Relaxed crystal structures

Li3VSe4 (P-43m), relaxed in r2SCAN+rVV10:
{"group": "P-43m", "cell": {"a": 6.086}, "sites": [["Li", "3c", 0, 0.5, 0.5], ["V", "1b", 0.5, 0.5, 0.5], ["Se", "4e", 0.2835, 0.2835, 0.2835]]}

Li3AgS2 (Ibam), relaxed in r2SCAN+rVV10:
{"group": "Ibam", "cell": {"a": 5.85, "b": 11.586, "c": 6.015}, "sites": [["Li", "4a", 0, 0, 0.25], ["Li", "8g", 0, 0.2656, 0.25], ["Ag", "4d", 0.5, 0, 0], ["S", "8j", 0.2099, 0.1403, 0]]}

LiMgAs (F-43m), relaxed in r2SCAN+rVV10:
{"group": "F-43m", "cell": {"a": 6.149}, "sites": [["Li", "4a", 0, 0, 0], ["Mg", "4b", 0.5, 0.5, 0.5], ["As", "4c", 0.25, 0.25, 0.25]]}

LiSrSb (Pnma), relaxed in r2SCAN+rVV10:
{"group": "Pnma", "cell": {"a": 8.026, "b": 4.814, "c": 8.43}, "sites": [["Li", "4c", 0.1588, 0.25, 0.0757], ["Sr", "4c", 0.0033, 0.25, 0.7079], ["Sb", "4c", 0.2767, 0.25, 0.4067]]}

LiBaSb (P63/mmc), relaxed in r2SCAN+rVV10:
{"group": "P6_3/mmc", "cell": {"a": 4.905, "c": 9.107}, "sites": [["Li", "2c", "1/3", "2/3", 0.25], ["Ba", "2a", 0, 0, 0], ["Sb", "2d", "1/3", "2/3", 0.75]]}

Li5YS4 (Immm), relaxed in r2SCAN+rVV10:
{"group": "Immm", "cell": {"a": 3.885, "b": 7.063, "c": 13.311}, "sites": [["Li", "2a", 0, 0, 0], ["Li", "8l", 0, 0.2127, 0.3212], ["Y", "2d", 0.5, 0, 0.5], ["S", "4h", 0, 0.2649, 0.5], ["S", "4j", 0.5, 0, 0.2902]]}

Li5YS4 (C2/m), relaxed in r2SCAN+rVV10:
{"group": "C2/m", "cell": {"a": 14.484, "b": 3.941, "c": 6.827, "beta": 117.87}, "sites": [["Y", "2a", 0, 0, 0], ["Li", "2d", 0, 0.5, 0.5], ["Li", "4i", 0.3117, 0, 0.6295], ["Li", "4i", 0.8182, 0, 0.1678], ["S", "4i", 0.1188, 0, 0.4463], ["S", "4i", 0.6247, 0, 0.9651]]}
